Relaxed surfaces of Ba2GaSe2P (Pnma)

Miller indices refer to the conventional cell with roughly a = 12.4 Å, b = 4.3 Å, c = 12.9 Å. A slab's termination, or an adsorbate's site, needn't be the most stable one. Unless it was free, the lattice is the bulk crystal's, which may come from another functional.

A (013) slab (32 Ba, 16 Ga, 16 P and 32 Se atoms), relaxed in r2SCAN:
96
Lattice="12.5655 0 0 0 18.347 0 0 0 27.1216" pbc="T T F"
Se 11.84 8.681 8.205
Se 7.009 17.854 8.205
Ba 0.236 5.591 8.388
Ga 9.702 7.655 8.406
Ba 6.047 14.765 8.388
Ga 9.147 16.829 8.406
P 9.331 5.414 8.546
P 9.517 14.587 8.546
Ba 8.357 2.457 8.561
Ba 10.491 11.63 8.561
Se 1.658 2.736 8.672
Se 4.625 11.91 8.672
Se 10.741 0.137 8.778
Se 8.107 9.311 8.778
Se 5.49 3.496 9.367
Ba 6.127 6.758 9.415
Se 0.793 12.669 9.367
Ba 0.156 15.932 9.415
Ba 3.923 0.56 9.548
Ba 2.359 9.733 9.548
P 2.956 6.448 9.554
P 3.327 15.621 9.554
Ga 3.16 4.18 10.001
Ga 3.123 13.353 10.001
Ga 9.507 5.04 10.93
Ga 9.341 14.213 10.93
Ba 12.454 2.517 11.367
Ba 6.394 11.691 11.367
Se 11.797 5.78 11.512
Se 7.051 14.954 11.512
P 9.132 2.753 11.624
Ba 10.426 8.791 11.635
P 9.716 11.926 11.624
Ba 8.422 17.965 11.635
Se 4.69 8.983 11.83
Se 1.592 18.157 11.83
Se 7.953 6.552 12.117
Se 10.895 15.726 12.117
P 2.832 3.514 12.423
P 3.45 12.687 12.423
Se 5.423 0.578 12.481
Se 0.859 9.752 12.481
Ba 6.085 3.872 12.581
Ba 2.313 6.766 12.614
Ba 0.197 13.045 12.581
Ba 3.97 15.939 12.614
Ga 3.114 1.26 13.138
Ga 3.169 10.433 13.138
Ga 9.397 2.182 13.984
Ga 9.451 11.355 13.984
Ba 10.252 5.85 14.507
Ba 6.48 8.743 14.54
Ba 8.596 15.023 14.507
Ba 12.368 17.917 14.54
Se 11.706 2.863 14.64
Se 7.142 12.037 14.64
P 9.733 9.102 14.698
P 9.115 18.275 14.698
Se 4.613 6.063 15.004
Se 1.67 15.237 15.004
Se 7.875 3.632 15.292
Se 10.973 12.806 15.292
P 2.849 0.689 15.498
Ba 2.139 3.824 15.487
P 3.434 9.862 15.498
Ba 4.144 12.998 15.487
Se 0.768 6.835 15.61
Se 5.515 16.009 15.61
Ba 6.172 0.925 15.754
Ba 0.111 10.098 15.754
Ga 3.058 7.575 16.192
Ga 3.224 16.749 16.192
Ga 9.406 8.435 17.12
Ga 9.443 17.609 17.12
Ba 10.206 2.882 17.573
P 9.609 6.168 17.567
Ba 8.642 12.055 17.573
P 9.239 15.341 17.567
Ba 6.438 5.857 17.707
Ba 12.41 15.03 17.707
Se 7.076 9.12 17.754
Se 11.772 18.293 17.754
Se 4.458 3.304 18.343
Se 1.825 12.478 18.343
Se 7.94 0.706 18.45
Se 10.908 9.879 18.45
Ba 2.074 0.985 18.561
P 3.235 7.201 18.576
Ba 4.208 10.158 18.561
P 3.048 16.375 18.576
Ga 2.864 4.96 18.716
Ba 12.33 7.024 18.734
Ga 3.419 14.134 18.716
Ba 6.518 16.198 18.734
Se 0.726 3.935 18.916
Se 5.557 13.108 18.916

A (011) slab (24 Ba, 12 Ga, 12 P and 24 Se atoms), relaxed in r2SCAN:
72
Lattice="12.5655 0 0 0 14.0143 0 0 0 27.3994" pbc="T T F"
Se 11.693 5.581 7.951
Se 7.155 12.589 7.951
Se 7.876 6.527 8.188
Se 10.972 13.534 8.188
Ga 9.489 4.894 8.469
Ga 9.359 11.902 8.469
Ba 2.072 6.686 8.798
Ba 4.211 13.693 8.798
Ba 12.378 2.706 9.292
Ba 6.47 9.713 9.292
P 9.086 2.985 9.654
P 9.762 9.992 9.654
P 2.809 3.961 9.916
Ba 6.085 4.502 9.93
P 3.473 10.968 9.916
Ba 0.197 11.509 9.93
Ba 8.471 0.165 10.766
Se 1.659 0.384 10.785
Ba 10.378 7.172 10.766
Se 4.624 7.391 10.785
Se 5.459 1.389 11.164
Se 0.824 8.397 11.164
Ga 3.108 2.305 11.497
Ga 3.175 9.312 11.497
Ga 9.437 3.571 11.94
Ga 9.411 10.578 11.94
Se 11.774 4.397 12.101
Se 7.074 11.404 12.101
Se 7.919 5.46 12.465
Se 10.929 12.467 12.465
Ba 2.266 5.714 12.655
Ba 4.017 12.722 12.655
Ba 12.41 1.374 13.398
Ba 6.438 8.381 13.398
P 9.103 1.811 13.532
P 9.746 8.818 13.532
P 2.82 2.695 13.868
P 3.463 9.702 13.868
Ba 6.127 3.132 14.001
Ba 0.155 10.139 14.001
Ba 10.299 5.799 14.744
Ba 8.549 12.806 14.744
Se 4.647 6.054 14.934
Se 1.636 13.061 14.934
Se 5.491 0.109 15.298
Se 0.792 7.116 15.298
Ga 3.155 0.935 15.459
Ga 3.128 7.943 15.459
Ga 9.39 2.201 15.902
Ga 9.458 9.208 15.902
Se 11.742 3.117 16.236
Se 7.106 10.124 16.236
Se 7.942 4.122 16.614
Ba 2.188 4.341 16.633
Se 10.907 11.129 16.614
Ba 4.095 11.348 16.633
Ba 12.368 0.004 17.469
P 9.092 0.545 17.484
Ba 6.48 7.011 17.469
P 9.756 7.552 17.484
P 2.804 1.521 17.746
P 3.479 8.528 17.746
Ba 6.096 1.8 18.108
Ba 0.187 8.807 18.108
Ba 10.493 4.827 18.601
Ba 8.355 11.835 18.601
Ga 3.076 6.619 18.93
Ga 3.207 13.626 18.93
Se 4.689 4.986 19.211
Se 1.594 11.993 19.211
Se 0.873 5.932 19.448
Se 5.41 12.939 19.448
